Relaxed surfaces of CoPd (Cmcm)

Miller indices refer to the conventional cell with roughly a = 2.7 Å, b = 9.9 Å, c = 4.1 Å. A slab's termination, or an adsorbate's site, needn't be the most stable one. Unless it was free, the lattice is the bulk crystal's, which may come from another functional.

A (111) slab (8 Co and 8 Pd atoms, net moment 18.9 μB), relaxed in r2SCAN:
16
Lattice="4.8367 0 0 0.7273 5.016 0 0 0 21.5764" pbc="T T F"
Co 3.614 1.448 7.385
Pd 1.318 2.485 7.364
Pd 3.791 4.016 7.644
Co 1.338 5.007 7.936
Co 2.232 0.953 9.389
Pd 4.71 2.035 9.575
Pd 2.309 3.488 9.836
Co 4.75 4.564 10.054
Co 0.814 0.452 11.522
Pd 3.255 1.528 11.741
Pd 0.854 2.981 12.002
Co 3.332 4.063 12.187
Co 4.226 0.009 13.64
Pd 1.773 1 13.933
Pd 4.246 2.531 14.213
Co 1.95 3.568 14.191

A (111) slab with Cl added as an adsorbate (1 Cl, 16 Co and 16 Pd atoms, net moment 38 μB), relaxed in r2SCAN with the first 16 atoms held:
33
Lattice="-4.1095 5.016 0 -5.564 -5.016 0 0 0 21.5764" pbc="T T F"
Pd -4.246 -2.531 6.114
Co -6.06 1.448 6.135
Co -1.223 1.448 6.135
Pd -3.518 2.485 6.114
Pd -6.61 -1 6.394
Pd -1.773 -1 6.394
Co -9.063 -0.009 6.686
Co -4.226 -0.009 6.686
Co -7.441 0.953 8.139
Co -2.604 0.953 8.139
Pd -5.691 -2.981 8.325
Pd -4.963 2.035 8.325
Pd -8.092 -1.528 8.586
Pd -3.255 -1.528 8.586
Co -5.651 -0.452 8.804
Co -0.814 -0.452 8.804
Co -4.013 0.48 10.236
Co -8.86 0.454 10.259
Pd -6.415 1.526 10.493
Pd -1.572 1.523 10.503
Pd -4.722 -2.018 10.741
Pd -3.99 2.997 10.776
Co -2.241 -0.937 10.939
Co -7.111 -0.98 10.967
Co -5.475 -0.008 12.367
Co -0.632 -0.008 12.403
Pd -7.907 1.021 12.647
Pd -3.094 0.986 12.646
Co -3.665 -1.445 12.941
Pd -6.141 -2.5 12.957
Co -8.398 -1.472 13.022
Pd -5.507 2.469 12.97
Cl -4.356 4.069 14.63

A (111) slab with H2O added as an adsorbate (16 Co, 2 H, 1 O and 16 Pd atoms, net moment 37.8 μB), relaxed in r2SCAN with the first 16 atoms held:
35
Lattice="-4.1095 5.016 0 -5.564 -5.016 0 0 0 21.5764" pbc="T T F"
Pd -4.246 -2.531 6.114
Co -6.06 1.448 6.135
Co -1.223 1.448 6.135
Pd -3.518 2.485 6.114
Pd -6.61 -1 6.394
Pd -1.773 -1 6.394
Co -9.063 -0.009 6.686
Co -4.226 -0.009 6.686
Co -7.441 0.953 8.139
Co -2.604 0.953 8.139
Pd -5.691 -2.981 8.325
Pd -4.963 2.035 8.325
Pd -8.092 -1.528 8.586
Pd -3.255 -1.528 8.586
Co -5.651 -0.452 8.804
Co -0.814 -0.452 8.804
Co -8.847 0.46 10.267
Co -4.026 0.459 10.257
Pd -6.424 1.531 10.481
Pd -1.579 1.518 10.483
Pd -3.994 2.997 10.741
Pd -4.694 -2.032 10.786
Co -7.067 -0.96 10.934
Co -2.286 -0.962 10.987
Co -5.426 -0.008 12.354
Co -0.624 0.012 12.381
Pd -7.904 1.002 12.671
Pd -3.064 1.024 12.664
Co -8.468 -1.431 12.934
Pd -5.432 2.503 12.93
Pd -6.185 -2.495 12.961
Co -3.654 -1.439 13.072
O -3.339 -1.257 15.162
H -3.009 -0.349 15.231
H -2.566 -1.821 15.317

A (111) slab with NH3 added as an adsorbate (16 Co, 3 H, 1 N and 16 Pd atoms, net moment 37.7 μB), relaxed in r2SCAN with the first 16 atoms held:
36
Lattice="-4.1095 5.016 0 -5.564 -5.016 0 0 0 21.5764" pbc="T T F"
Pd -4.246 -2.531 6.114
Co -6.06 1.448 6.135
Co -1.223 1.448 6.135
Pd -3.518 2.485 6.114
Pd -6.61 -1 6.394
Pd -1.773 -1 6.394
Co -9.063 -0.009 6.686
Co -4.226 -0.009 6.686
Co -7.441 0.953 8.139
Co -2.604 0.953 8.139
Pd -5.691 -2.981 8.325
Pd -4.963 2.035 8.325
Pd -8.092 -1.528 8.586
Pd -3.255 -1.528 8.586
Co -5.651 -0.452 8.804
Co -0.814 -0.452 8.804
Co -8.863 0.46 10.258
Co -4.009 0.46 10.266
Pd -6.416 1.519 10.483
Pd -1.587 1.533 10.482
Pd -4.722 -2.02 10.743
Pd -3.959 2.984 10.787
Co -2.228 -0.959 10.931
Co -7.115 -0.96 10.979
Co -0.585 -0.01 12.343
Co -5.456 0.014 12.38
Pd -7.898 1.019 12.664
Pd -3.062 0.996 12.674
Pd -6.163 -2.509 12.93
Co -3.628 -1.435 12.932
Pd -5.459 2.521 12.958
Co -2.928 3.574 13.095
N -8.373 -1.327 15.146
H -7.459 -0.987 15.427
H -9.077 -0.687 15.498
H -2.961 2.777 15.561
